Relaxed structures: MgFe3C

One point defect at a time was put into MgFe3C: Mg vacancy; Fe vacancy. The perfect cell has 35 atoms. Its lattice was held, and the atoms relaxed.

MgFe3C (Pm-3m), spin-polarized, relaxed in PBEsol:
{"group": "Pm-3m", "cell": {"a": 3.771}, "sites": [["C", "1b", 0.5, 0.5, 0.5], ["Fe", "3c", 0, 0.5, 0.5], ["Mg", "1a", 0, 0, 0]]}

MgFe3C (Pm-3m), spin-polarized, relaxed in r2SCAN (doubtful):
{"group": "Pm-3m", "cell": {"a": 3.881}, "sites": [["C", "1b", 0.5, 0.5, 0.5], ["Fe", "3c", 0, 0.5, 0.5], ["Mg", "1a", 0, 0, 0]]}

A neutral Mg vacancy in MgFe3C (Pm-3m), 35-atom cell, spin-polarized, relaxed in PBEsol:
{"group": "R-3", "cell": {"a": 14.11, "c": 6.532}, "sites": [["C", "3b", 0, 0, 0.5], ["C", "18f", 0.0475, 0.81, 0.1662], ["Fe", "9e", 0, 0.5, 0], ["Fe", "18f", 0.0233, 0.9067, 0.3279], ["Fe", "18f", 0.0235, 0.4047, 0.3342], ["Fe", "18f", 0.0701, 0.2105, 0.0002], ["Mg", "18f", 0.048, 0.8096, 0.6651]]}

A neutral Mg vacancy in MgFe3C (Pm-3m), 35-atom cell, spin-polarized, relaxed in r2SCAN (doubtful):
{"group": "R-3", "cell": {"a": 14.521, "c": 6.722}, "sites": [["C", "3b", 0, 0, 0.5], ["C", "18f", 0.0449, 0.8074, 0.176], ["Fe", "9e", 0, 0.5, 0], ["Fe", "18f", 0.0193, 0.4044, 0.329], ["Fe", "18f", 0.0231, 0.9055, 0.334], ["Fe", "18f", 0.0699, 0.2054, 0.0003], ["Mg", "18f", 0.048, 0.8076, 0.6649]]}

A neutral Fe vacancy in MgFe3C (Pm-3m), 35-atom cell, spin-polarized, relaxed in PBEsol:
34
Lattice="3.771 -3.771 -3.771 -3.771 0 -7.5421 0 7.5421 -3.771" pbc="T T T"
Fe -0.021 1.88 -13.148
Mg -0.005 3.901 -11.445
Fe -1.883 1.88 -11.301
Fe -1.989 5.684 -11.33
Mg -0.031 -3.642 -11.162
Mg 0.005 -0.13 -11.181
Fe 0.021 1.891 -9.478
C -1.778 -1.881 -9.426
Fe -1.976 -0.014 -9.401
C -1.869 1.878 -9.413
C 1.923 1.876 -9.431
Fe -1.886 3.771 -9.428
Fe 1.893 3.769 -9.432
C -1.902 5.664 -9.442
Mg 0.031 -0.129 -7.693
Fe 1.975 -1.895 -7.561
Mg 0.004 3.775 -7.57
Fe -1.888 5.662 -7.554
Fe -1.782 1.859 -7.525
Fe 1.886 1.886 -7.542
Fe -0.005 -1.893 -5.698
C 1.886 -1.886 -5.657
Fe -1.795 0.014 -5.683
Fe 1.878 0.002 -5.652
Fe -0.022 1.847 -5.686
C -1.994 1.881 -5.658
C 1.848 1.895 -5.653
Fe -1.777 3.747 -5.669
Fe 1.777 3.795 -5.644
Fe 0.022 5.695 -5.627
Fe 1.796 -1.876 -3.752
Mg 0 0 -3.771
Mg -0.004 3.767 -3.744
Fe 0.005 1.893 -1.844

A neutral Fe vacancy in MgFe3C (Pm-3m), 35-atom cell, spin-polarized, relaxed in r2SCAN (doubtful):
34
Lattice="3.8809 -3.8809 -3.8809 -3.8809 0 -7.7619 0 7.7619 -3.8809" pbc="T T T"
Fe -0.106 1.984 -13.543
Mg -0.013 4.009 -11.771
Fe -1.913 1.936 -11.656
Fe -2.042 5.863 -11.659
Mg -0.036 -3.754 -11.495
Mg 0.013 -0.128 -11.515
C -1.766 -1.919 -9.707
Fe -2.042 0.007 -9.67
Fe 0.106 1.897 -9.743
C 2.07 1.934 -9.701
C -1.871 1.961 -9.716
Fe -1.94 3.881 -9.702
Fe 1.932 3.891 -9.73
C -2.009 5.801 -9.689
Mg 0.036 -0.127 -7.91
Fe 1.986 -1.96 -7.782
Fe 1.94 1.94 -7.762
Mg 0.009 3.906 -7.797
Fe -1.839 1.899 -7.745
Fe -1.968 5.826 -7.749
Fe -0.041 -1.923 -5.904
Fe -1.839 -0.007 -5.854
Fe -0.116 1.911 -5.854
C 1.94 -1.94 -5.821
Fe 1.949 -0.01 -5.794
C -2.115 1.919 -5.817
C 1.811 1.947 -5.823
Fe -1.841 3.831 -5.837
Fe 1.841 3.93 -5.806
Fe 0.116 5.851 -5.789
Fe 1.895 -1.921 -3.861
Mg 0 0 -3.881
Mg -0.009 3.855 -3.846
Fe 0.041 1.923 -1.858
